Relaxed structures from a DFT study of these cases:
- N on O's site with added H near the interface of amorphous HfO2 on amorphous InGaZn4O7
- N on O's site near the interface of amorphous HfO2 on amorphous InGaZn4O7

They can include metastable forms and reference structures, such as a clean host or a free molecule. Learned potentials proposed many of the starting structures, and made any amorphous part.

A periodic cell (Ga11HHf40In11NO156Zn44, charge +3, net moment 1 μB), relaxed in r2SCAN:
264
Lattice="11 0 0 0 11 0 0 0 26.5684" pbc="T T T"
O 4.377 8.608 0.135
O 10.91 7.137 0.547
O 2.942 6.475 0.647
O 9.717 9.513 0.848
In 1.53 2.488 0.855
O 6.747 8.973 0.924
Zn 0.197 10.768 1.035
Zn 7.323 7.116 1.097
O 6.181 5.542 1.287
Zn 5.892 1.801 1.444
O 1.323 4.452 1.484
Zn 2.859 8.352 1.474
O 5.177 10.985 1.516
O 1.849 9.934 1.592
In 7.981 10.51 1.561
Zn 4.423 5.974 1.95
O 10.898 1.553 1.999
Zn 3.343 0.026 2.173
Zn 10.161 7.937 2.183
O 7.806 1.434 2.271
O 2.659 1.825 2.478
Zn 5.534 9.139 2.542
O 5.409 3.253 2.582
O 8.932 4.092 2.622
Ga 9.325 2.326 2.738
Zn 6.955 4.352 2.664
O 8.427 7.207 2.762
O 4.255 7.761 2.857
Zn 1.485 5.116 3.253
O 3.466 5.37 3.592
O 0.127 6.463 3.632
O 7.091 9.925 3.586
Zn 1 1.758 3.718
In 3.758 3.173 3.752
O 10.249 9.12 3.933
O 4.065 10.498 3.989
In 9.095 5.64 4.09
Zn 5.852 0.202 4.405
O 1.735 3.448 4.445
Zn 8.192 8.562 4.383
O 9.945 1.801 4.487
O 7.157 4.793 4.61
Ga 3.663 6.995 4.567
O 2.219 8.287 4.606
Zn 10.085 10.877 4.74
Ga 0.423 7.902 4.752
O 5.07 1.99 5.019
O 1.295 0.231 5.092
Ga 2.781 9.985 5.135
Zn 6.414 3.281 5.438
O 8.317 7.119 5.654
O 5.102 7.31 5.67
O 10.077 4.859 5.845
Zn 1.062 4.559 5.936
Zn 9.568 2.968 6.092
Zn 6.568 6.061 6.06
O 2.408 5.964 6.218
O 8.956 10.36 6.243
O 6.077 10.799 6.421
O 0.123 7.819 6.562
Ga 1.191 1.248 6.663
Zn 5.443 8.931 6.652
Zn 4.706 1.245 6.759
O 7.802 2.319 6.8
O 5.412 4.412 6.847
O 3.427 9.491 6.827
O 0.427 2.872 6.953
Ga 7.721 0.427 7.062
In 9.516 6.438 7.287
O 2.883 1.096 7.388
Zn 3.73 5.124 7.4
Zn 2.072 7.491 7.441
Zn 10.277 9.429 7.354
O 0.215 0.116 7.765
O 7.682 5.421 7.953
O 6.436 8.229 8.263
In 6.631 3.528 8.377
Ga 2.757 10.402 8.403
O 5.242 1.939 8.508
O 1.717 8.888 8.749
Zn 0.616 3.78 8.752
O 2.591 4.035 8.791
O 10.732 5.513 8.768
O 3.608 6.716 8.751
O 9.588 8.234 8.832
O 7.673 0.132 8.937
Zn 3.302 2.266 9.179
Zn 4.619 8.273 9.263
Ga 0.253 0.772 9.494
In 6.639 6.286 9.516
Zn 5.757 0.447 9.618
In 7.853 9.118 9.617
O 4.274 10.156 9.57
O 2.068 0.604 9.804
O 10.7 2.441 9.85
O 5.361 4.694 10.099
In 0.347 8.874 10.241
O 7.47 3.095 10.313
In 3.335 5.352 10.361
Ga 10.191 5.975 10.431
O 10.159 10.601 10.412
Zn 8.191 1.317 10.617
O 5.919 7.805 10.717
O 8.336 6.196 10.878
O 3.929 2.029 11.05
O 0.234 7.169 11.348
O 6.458 0.732 11.418
Zn 5.659 2.933 11.364
Zn 8.345 4.282 11.527
In 3.444 10.915 11.512
O 10.3 4.496 11.621
O 8.117 9.168 11.714
Zn 10.81 2.605 11.773
O 1.633 9.763 11.821
O 2.199 4.434 11.867
O 3.513 6.806 12.055
Zn 9.511 10.476 12.236
Ga 5.054 7.755 12.325
O 9.181 1.46 12.405
Zn 2.677 2.617 12.399
Zn 8.077 7.355 12.542
Zn 2.036 8.041 12.582
O 4.728 9.53 12.614
Zn 6.583 10.292 12.662
O 0.99 1.727 13.03
Zn 0.097 5.482 13.068
O 5.586 3.564 13.279
Zn 2.802 5.313 13.438
O 3.864 0.809 13.503
H 7.077 3.798 13.483
O 8.098 3.924 13.462
O 6.245 7.035 13.529
Zn 1.154 10.726 13.723
O 9.423 6.609 13.781
O 1.331 6.739 13.921
O 10.233 9.856 13.924
Ga 8.645 2.209 14.042
O 2.285 9.225 14.332
O 2.852 3.169 14.389
Zn 5.527 5.256 14.409
Zn 10.695 7.962 14.405
O 7.196 9.636 14.374
O 10.71 4.099 14.57
Zn 4.078 10.133 14.582
Hf 4.7 2.234 14.686
N 6.973 1.498 14.82
Hf 0.984 2.536 15.015
O 3.554 5.816 15.11
Hf 9.137 5.238 15.348
O 9.763 1.579 15.401
Hf 8.881 10.257 15.397
O 7.175 5.836 15.504
O 4.526 8.404 15.482
O 1.315 0.625 15.57
Hf 2.522 7.665 15.639
Hf 6.591 7.906 15.562
O 7.343 0.886 15.998
O 5.089 3.891 16.006
O 8.612 8.297 16.015
O 4.678 0.837 16.142
O 8.185 3.68 16.178
O 0.558 7.849 16.167
O 1.707 3.448 16.735
O 10.207 10.004 16.82
Hf 3.356 4.734 16.932
O 9.6 5.99 17.126
O 5.712 6.781 17.126
O 6.208 9.367 17.107
O 2.713 9.207 17.191
Hf 1.242 10.595 17.308
Hf 8.855 2.178 17.4
Hf 6.601 4.874 17.399
O 3.038 6.647 17.476
Hf 5.845 0.299 17.637
Hf 10.153 7.953 17.579
Hf 4.554 8.278 17.895
O 10.502 1.051 18.219
O 10.139 3.563 18.238
O 2.133 1.051 18.271
O 7.801 0.58 18.447
O 7.329 3.145 18.41
O 4.781 4.503 18.396
Hf 0.944 2.58 18.601
O 8.691 8.743 18.837
O 4.649 10.163 18.844
O 7.583 5.986 18.862
O 0.305 9.381 18.89
O 2.254 4.178 19.147
O 0.111 6.665 19.143
O 5.229 1.708 19.196
Hf 9.426 5.234 19.292
Hf 9.429 10.624 19.523
O 5.453 7.677 19.723
Hf 4.16 3.495 20.057
Hf 7.548 7.792 20.202
Hf 7.157 2.201 20.313
Hf 1.563 5.744 20.323
Hf 4.338 0.196 20.495
O 8.961 1.306 20.604
O 0.576 2.274 20.566
O 8.512 3.854 20.569
O 2.6 7.573 20.604
O 2.381 10.608 20.611
Hf 1.18 9.048 20.668
O 10.79 4.793 20.876
O 8.894 6.586 20.976
O 3.329 1.933 21.069
O 5.84 3.592 21.1
O 10.827 10.559 21.123
O 3.455 5.064 21.249
O 8.345 9.641 21.161
O 6.199 0.598 21.297
Hf 4.619 7.493 21.612
Hf 9.892 2.86 21.653
O 4.623 9.598 21.799
Hf 1.559 1.048 21.864
O 10.943 8.011 22.048
O 6.63 8.134 22.094
O 1.311 5.918 22.41
O 5.727 5.993 22.541
O 7.772 2.565 22.641
Hf 10.022 6.037 22.599
Hf 6.477 10.155 22.682
Hf 9.81 9.885 22.827
O 1.664 3.188 22.938
O 1.639 9.653 22.902
O 10.795 1.282 22.983
Hf 6.502 4.173 22.988
Hf 2.871 4.651 23.194
O 10.208 4.031 23.301
O 3.528 7.328 23.336
O 8.162 5.529 23.462
Hf 1.489 7.69 23.521
O 8.225 10.908 23.525
O 4.586 3.55 23.642
O 2.498 0.952 23.687
O 8.839 8.211 23.677
Hf 7.018 7.174 24.04
O 5.682 0.654 24.151
O 10.884 6.744 24.514
O 5.995 8.956 24.468
Hf 0.421 2.539 24.568
Hf 7.695 1.525 24.66
O 10.763 9.675 24.669
Hf 4.058 1.905 24.851
O 2.376 5.731 24.856
Hf 1.844 10.459 24.901
O 7.151 3.6 24.968
Zn 9.063 4.178 25.002
O 9.474 2.105 25.166
O 5.557 6.116 25.181
O 2.136 8.467 25.289
O 2.349 2.95 25.535
Hf 3.877 7.174 25.464
Hf 9.806 8.137 25.654
O 3.632 0.05 25.771
O 10.903 4.147 25.809
O 8.116 7.097 25.861
O 0.826 0.881 25.995
Hf 5.513 10.184 26.096
O 7.251 0.367 26.272
Zn 5.883 4.417 26.262
O 5.103 2.604 26.378
Hf 1.063 5.652 26.467

A periodic cell (Ga11HHf40In11NO156Zn44, charge +4, net moment 2 μB), relaxed in r2SCAN:
264
Lattice="11 0 0 0 11 0 0 0 26.5684" pbc="T T T"
O 4.374 8.619 0.134
O 10.918 7.149 0.546
O 2.946 6.479 0.646
In 1.545 2.495 0.858
O 6.744 8.981 0.934
O 9.719 9.522 0.857
Zn 0.196 10.78 1.047
Zn 7.321 7.125 1.104
O 6.184 5.551 1.29
Zn 5.897 1.812 1.459
O 1.321 4.455 1.484
Zn 2.862 8.357 1.48
O 5.185 10.996 1.527
O 1.858 9.945 1.57
In 7.981 10.515 1.571
Zn 4.423 5.972 1.949
O 10.905 1.562 1.995
Zn 3.347 0.029 2.177
Zn 10.169 7.94 2.185
O 7.806 1.441 2.271
O 2.667 1.827 2.48
O 5.411 3.264 2.593
O 8.935 4.096 2.606
Zn 5.535 9.145 2.558
Ga 9.329 2.331 2.729
Zn 6.961 4.358 2.66
O 8.433 7.21 2.758
O 4.26 7.761 2.853
Zn 1.487 5.116 3.255
O 3.467 5.369 3.59
O 0.13 6.464 3.626
O 7.097 9.931 3.596
Zn 1 1.761 3.717
In 3.759 3.174 3.759
O 10.252 9.118 3.935
O 4.075 10.487 3.992
In 9.104 5.635 4.074
Zn 5.857 0.204 4.415
O 1.738 3.447 4.446
Zn 8.194 8.553 4.366
O 9.946 1.797 4.475
O 7.168 4.792 4.608
Ga 3.668 6.994 4.558
O 2.222 8.281 4.59
Ga 0.427 7.9 4.749
Zn 10.088 10.876 4.731
O 5.074 1.985 5.024
O 1.303 0.227 5.083
Ga 2.782 9.975 5.129
Zn 6.416 3.281 5.422
O 8.321 7.117 5.642
O 5.104 7.306 5.666
O 10.085 4.845 5.825
Zn 1.065 4.553 5.936
Zn 9.575 2.957 6.075
Zn 6.571 6.059 6.052
O 2.414 5.956 6.222
O 8.988 10.38 6.262
O 6.082 10.796 6.438
O 0.14 7.814 6.563
Zn 5.441 8.927 6.646
Ga 1.211 1.23 6.659
Zn 4.725 1.257 6.773
O 7.811 2.312 6.8
O 3.397 9.458 6.828
O 0.426 2.842 6.942
O 5.427 4.396 6.852
Ga 7.732 0.421 7.071
In 9.52 6.43 7.254
O 2.903 1.085 7.391
Zn 3.74 5.108 7.384
Zn 2.105 7.504 7.423
Zn 10.282 9.412 7.354
O 0.313 0.045 7.782
O 7.684 5.421 7.951
O 6.437 8.226 8.251
In 6.68 3.512 8.359
Ga 2.737 10.388 8.402
O 5.26 1.945 8.534
Zn 0.617 3.747 8.733
O 10.701 5.46 8.721
O 3.659 6.696 8.737
O 2.589 4.018 8.791
O 9.597 8.208 8.832
O 1.773 8.833 8.813
O 7.702 0.125 8.948
Zn 3.314 2.253 9.168
Zn 4.616 8.284 9.254
Ga 0.27 0.739 9.5
In 6.596 6.265 9.495
Zn 5.789 0.41 9.585
In 7.857 9.095 9.606
O 4.28 10.163 9.555
O 2.086 0.606 9.817
O 10.694 2.405 9.826
O 5.336 4.677 10.129
O 7.484 3.117 10.327
In 3.32 5.359 10.339
Ga 10.081 5.916 10.346
In 0.346 8.826 10.251
O 10.189 10.573 10.43
Zn 8.188 1.345 10.657
O 5.925 7.804 10.699
O 8.278 6.177 10.879
O 3.916 2.024 11.083
Zn 5.656 2.909 11.271
O 0.15 7.089 11.29
O 6.448 0.725 11.406
In 3.46 10.916 11.493
O 10.243 4.47 11.599
Zn 10.784 2.596 11.74
Zn 8.26 4.301 11.663
O 8.124 9.16 11.702
O 2.139 4.487 11.848
O 1.659 9.744 11.818
O 3.54 6.786 12.067
Zn 9.491 10.494 12.234
Zn 2.586 2.658 12.286
Ga 5.095 7.723 12.312
O 9.19 1.479 12.474
Zn 8.105 7.354 12.542
Zn 2.12 8.068 12.608
O 4.736 9.503 12.571
Zn 6.603 10.283 12.65
Zn 0.123 5.636 12.826
O 0.995 1.707 13
O 5.586 3.543 13.259
H 6.62 3.62 13.423
Zn 2.807 5.336 13.431
O 8.018 3.953 13.544
O 6.261 7.003 13.538
O 3.862 0.738 13.591
Zn 1.144 10.721 13.688
O 9.457 6.585 13.783
O 1.333 6.721 13.854
O 10.252 9.813 13.889
Ga 8.966 2.471 14.085
O 2.864 3.202 14.287
O 7.261 9.59 14.338
Zn 10.744 7.941 14.412
O 2.207 9.194 14.36
Zn 5.54 5.299 14.473
Zn 4.054 10.009 14.469
O 10.495 3.75 14.563
N 6.814 1.398 14.734
Hf 4.61 2.235 14.719
Hf 1.085 2.527 15.001
O 3.492 5.808 15.149
Hf 9.095 5.221 15.322
O 4.521 8.369 15.4
Hf 8.947 10.243 15.377
O 9.531 1.367 15.489
O 1.318 0.652 15.559
O 7.196 5.855 15.552
Hf 6.601 7.932 15.572
Hf 2.518 7.642 15.674
O 7.144 0.816 15.788
O 5.09 3.958 15.975
O 8.596 8.299 16.078
O 8.179 3.639 16.213
O 0.563 7.624 16.167
O 4.628 1.095 16.32
O 1.736 3.477 16.694
O 10.369 9.896 16.697
Hf 3.375 4.766 16.99
O 9.571 5.947 17.127
O 5.709 6.798 17.14
O 6.122 9.406 17.06
O 2.718 9.209 17.185
Hf 1.271 10.619 17.325
Hf 6.625 4.879 17.438
Hf 8.878 2.197 17.475
O 3.062 6.673 17.532
Hf 10.163 7.928 17.562
Hf 5.814 0.33 17.69
Hf 4.561 8.278 17.934
O 10.557 1.023 18.176
O 7.847 0.505 18.255
O 2.186 1.086 18.267
O 10.162 3.559 18.292
O 4.816 4.488 18.416
O 7.34 3.144 18.471
Hf 0.972 2.581 18.609
O 8.704 8.747 18.83
O 7.578 6 18.887
O 0.303 9.396 18.884
O 4.655 10.183 18.882
O 2.279 4.201 19.115
O 0.113 6.67 19.142
O 5.266 1.719 19.264
Hf 9.433 5.254 19.306
Hf 9.431 10.613 19.528
O 5.462 7.705 19.739
Hf 4.149 3.502 20.081
Hf 7.566 7.816 20.217
Hf 1.575 5.76 20.326
Hf 7.135 2.265 20.413
Hf 4.348 0.208 20.545
O 8.959 1.367 20.488
O 0.604 2.27 20.559
O 8.518 3.909 20.618
O 2.603 7.591 20.612
O 2.386 10.614 20.612
Hf 1.174 9.06 20.667
O 10.816 4.792 20.871
O 8.919 6.612 20.978
O 3.335 1.938 21.099
O 5.815 3.66 21.131
O 8.361 9.673 21.148
O 10.826 10.583 21.114
O 6.218 0.607 21.329
O 3.428 5.053 21.262
Hf 9.923 2.881 21.634
Hf 4.629 7.528 21.638
O 4.627 9.62 21.839
Hf 1.56 1.037 21.887
O 10.942 8.033 22.051
O 6.647 8.16 22.1
O 1.307 5.935 22.413
O 7.739 2.583 22.62
O 5.726 6.03 22.554
Hf 10.029 6.042 22.606
Hf 6.497 10.169 22.715
O 1.637 3.184 22.935
O 1.606 9.694 22.907
Hf 9.841 9.918 22.85
O 10.779 1.286 22.975
Hf 6.494 4.216 23.019
Hf 2.845 4.646 23.21
O 10.195 4.038 23.29
O 3.523 7.357 23.341
O 8.167 5.559 23.473
Hf 1.485 7.712 23.525
O 8.241 10.946 23.518
O 2.504 0.961 23.701
O 4.577 3.575 23.657
O 8.832 8.267 23.698
Hf 7.03 7.203 24.063
O 5.685 0.669 24.162
O 10.876 6.768 24.504
O 5.997 8.974 24.48
Hf 0.409 2.545 24.577
Hf 7.687 1.54 24.676
O 10.768 9.704 24.695
Hf 4.064 1.923 24.864
O 2.367 5.753 24.853
Hf 1.851 10.476 24.927
O 7.158 3.618 24.973
Zn 9.065 4.2 25.009
O 9.469 2.121 25.168
O 5.563 6.127 25.182
O 2.137 8.482 25.289
O 2.35 2.974 25.528
Hf 3.878 7.184 25.466
Hf 9.809 8.159 25.666
O 3.636 0.075 25.792
O 10.902 4.167 25.795
O 8.122 7.111 25.871
O 0.826 0.903 26.001
Hf 5.513 10.197 26.116
O 7.262 0.369 26.273
Zn 5.886 4.43 26.273
O 5.117 2.614 26.385
Hf 1.067 5.66 26.475

A periodic cell (Ga11HHf40In11NO156Zn44, charge -3, net moment 1 μB), relaxed in r2SCAN:
264
Lattice="11 0 0 0 11 0 0 0 26.5684" pbc="T T T"
O 4.409 8.587 0.086
O 10.932 7.072 0.531
O 2.963 6.438 0.639
O 9.721 9.45 0.827
In 1.464 2.508 0.861
O 6.766 8.978 0.93
Zn 7.33 7.117 1.123
Zn 0.111 10.793 1.082
O 1.9 9.975 1.198
O 6.17 5.555 1.285
Zn 2.892 8.36 1.438
Zn 5.865 1.795 1.47
O 1.28 4.477 1.463
O 5.153 10.974 1.483
In 8.019 10.505 1.621
O 10.829 1.581 1.998
Zn 4.425 5.976 1.99
Zn 3.304 0.048 2.115
Zn 10.158 7.904 2.178
O 7.744 1.471 2.278
O 2.606 1.83 2.479
O 5.321 3.296 2.523
Zn 5.529 9.147 2.548
O 8.877 4.144 2.632
Zn 6.9 4.351 2.684
Ga 9.26 2.373 2.761
O 8.405 7.261 2.768
O 4.221 7.793 2.838
Zn 1.441 5.177 3.218
O 3.425 5.419 3.6
O 0.095 6.53 3.614
O 7.028 9.966 3.587
Zn 0.946 1.841 3.719
In 3.708 3.209 3.766
O 10.256 9.18 3.873
O 3.987 10.558 3.958
In 9.025 5.714 4.109
Zn 5.78 0.263 4.385
O 1.672 3.537 4.414
O 9.926 1.899 4.495
O 2.182 8.37 4.52
Zn 8.211 8.721 4.481
O 7.068 4.892 4.592
Ga 3.585 7.027 4.619
Ga 0.397 7.97 4.747
Zn 10.108 10.953 4.677
O 5.035 2.063 5.018
O 1.261 0.298 5.077
Ga 2.737 10.039 5.149
Zn 6.381 3.368 5.478
O 8.271 7.205 5.658
O 5.061 7.401 5.656
O 10.053 4.984 5.848
Zn 1.051 4.707 5.903
Zn 9.566 3.086 6.096
Zn 6.522 6.15 6.087
O 8.89 10.369 6.084
O 2.408 6.115 6.217
O 6.001 10.856 6.382
Ga 1.18 1.362 6.625
O 0.11 7.946 6.56
O 7.774 2.423 6.721
Zn 5.369 8.988 6.714
Zn 4.681 1.332 6.775
Ga 7.697 0.504 6.917
O 0.462 3.015 6.913
O 5.358 4.513 6.866
O 3.29 9.489 6.864
In 9.475 6.587 7.316
O 2.85 1.129 7.386
Zn 10.222 9.582 7.356
Zn 3.709 5.297 7.473
Zn 2.001 7.694 7.523
O 0.074 0.337 7.696
O 7.656 5.527 7.942
O 6.357 8.35 8.319
In 6.621 3.643 8.395
O 5.22 2.031 8.523
Ga 2.679 10.478 8.457
O 7.715 0.291 8.739
Zn 0.639 3.902 8.699
O 10.701 5.596 8.74
O 9.427 8.41 8.748
O 3.46 6.929 8.808
O 1.454 9.126 8.823
O 2.601 4.156 8.864
Zn 3.317 2.375 9.219
Ga 0.243 0.948 9.434
Zn 4.643 8.365 9.395
Zn 5.775 0.531 9.598
In 6.745 6.462 9.572
O 4.205 10.261 9.594
O 2.049 0.798 9.831
O 10.676 2.622 9.814
In 7.728 9.351 9.781
O 5.301 4.948 10.003
In 10.958 8.951 10.305
Zn 8.266 1.381 10.434
O 7.346 3.144 10.449
In 3.23 5.553 10.424
O 10.125 10.899 10.399
Ga 10.285 5.931 10.473
O 6.047 8.014 10.83
O 8.431 6.144 10.892
O 4.052 2.128 11.083
O 0.561 7.118 11.091
O 6.928 10.973 11.098
Zn 5.499 3.473 11.303
In 3.356 0.002 11.528
O 8.955 8.883 11.519
Zn 8.405 4.287 11.658
O 10.403 4.577 11.75
Zn 10.765 2.653 11.763
O 1.608 9.82 11.958
O 2.25 4.624 12.096
O 3.711 6.876 12.161
Zn 2.076 7.972 12.181
Zn 9.419 10.651 12.244
O 9.113 1.627 12.316
Zn 2.703 2.702 12.394
Zn 8.299 7.395 12.542
Ga 5.188 7.942 12.505
O 4.721 9.729 12.631
H 6.374 2.01 12.772
O 0.988 1.855 13.008
Zn 6.422 10.724 12.967
Zn 0.591 5.46 13.064
O 5.124 4.023 13.188
O 6.529 7.035 13.427
O 3.631 0.927 13.515
O 8.217 4.13 13.613
Zn 3.494 5.173 13.593
N 6.525 1.607 13.702
Zn 1.08 10.885 13.685
O 1.385 7.149 13.802
Ga 8.303 2.275 13.906
O 9.525 6.704 13.919
O 10.213 10.006 13.903
Zn 6.487 5.085 13.964
Zn 10.749 8.15 14.321
O 7.18 9.534 14.323
O 2.921 3.238 14.406
Zn 4.073 10.252 14.595
Hf 4.727 2.236 14.719
O 10.944 4.313 14.672
O 4.507 8.233 14.833
O 2.171 9.737 14.926
Hf 1.105 2.702 14.992
O 9.369 1.571 15.237
Hf 9.271 5.269 15.337
Hf 2.573 7.723 15.444
Hf 8.751 10.324 15.383
O 3.101 5.768 15.458
Hf 6.504 7.848 15.53
O 0.991 0.873 15.645
O 7.246 5.897 15.624
O 4.762 0.695 16.054
O 5.084 3.762 16.078
O 8.475 8.351 16.148
O 0.636 7.964 16.184
O 8.2 3.776 16.281
O 7.523 0.494 16.51
O 10.233 10.016 16.657
O 1.844 3.312 16.827
Hf 1.301 10.278 16.88
O 5.375 6.553 17.049
O 5.902 9.099 17.047
Hf 3.389 4.638 17.127
O 9.809 6.025 17.144
O 2.88 8.77 17.239
Hf 8.734 2.068 17.253
Hf 6.598 4.722 17.392
Hf 10.088 8.029 17.476
Hf 5.857 0.07 17.674
O 1.963 0.68 18.113
O 10.262 3.511 18.083
Hf 4.47 7.925 18.198
O 10.173 1.034 18.311
O 2.971 6.22 18.341
O 7.241 2.871 18.362
Hf 0.925 2.291 18.521
O 4.887 4.273 18.528
O 0.305 9.396 18.676
O 7.683 5.819 18.77
O 8.739 8.66 18.929
O 7.528 0.306 18.983
O 4.733 9.879 18.98
O 5.088 1.481 19.216
O 2.321 3.782 19.24
Hf 9.575 5.105 19.19
O 0.29 6.836 19.329
Hf 9.381 10.592 19.576
O 5.628 7.414 19.837
Hf 4.193 3.215 20.096
Hf 1.845 5.656 20.097
Hf 7.222 1.987 20.336
Hf 7.659 7.665 20.297
O 8.663 3.633 20.391
Hf 1.074 8.757 20.386
O 0.654 1.972 20.526
O 2.756 7.556 20.637
O 2.401 10.294 20.591
Hf 4.358 10.958 20.573
O 10.962 4.654 20.727
O 9.001 1.115 20.846
O 8.993 6.396 20.947
O 5.9 3.405 21.116
O 10.892 10.332 21.073
O 3.348 1.649 21.222
O 3.574 4.98 21.203
O 8.358 9.507 21.285
O 6.179 0.497 21.416
Hf 10.041 2.731 21.565
Hf 4.692 7.362 21.677
Hf 1.593 0.695 21.884
O 4.718 9.431 21.901
O 10.972 7.976 22.057
O 6.715 7.972 22.155
O 1.409 5.915 22.313
Hf 10.219 5.888 22.493
O 5.762 5.865 22.61
O 7.843 2.521 22.655
Hf 6.613 10.025 22.716
O 10.831 1.137 22.944
O 1.724 3.201 22.94
Hf 9.898 9.851 22.862
Hf 6.546 4.054 22.987
Hf 2.936 4.633 23.141
O 1.662 9.706 23.051
O 10.3 3.934 23.192
O 8.279 5.469 23.447
O 3.583 7.274 23.373
Hf 1.552 7.697 23.466
O 4.622 3.462 23.622
O 8.298 10.88 23.551
O 2.327 0.965 23.837
O 8.849 8.243 23.764
Hf 7.113 7.066 24.095
O 5.748 0.585 24.206
Hf 0.545 2.421 24.506
O 10.953 6.698 24.451
O 6.102 8.887 24.494
Hf 7.749 1.483 24.668
O 10.78 9.654 24.741
O 2.453 5.639 24.838
Hf 4.066 1.861 24.851
Zn 9.15 4.117 24.9
O 7.193 3.56 24.975
O 9.544 2.081 25.095
Hf 1.854 10.388 25.109
O 5.603 6.072 25.214
O 2.123 8.341 25.302
Hf 3.913 7.11 25.478
O 2.412 2.896 25.59
O 3.704 0.003 25.736
O 10.996 4.085 25.72
Hf 9.846 8.084 25.651
O 8.17 7.007 25.905
O 0.792 0.881 26.043
Hf 5.593 10.161 26.078
O 7.334 0.336 26.294
Zn 5.924 4.372 26.289
O 5.137 2.563 26.352
Hf 1.098 5.625 26.402
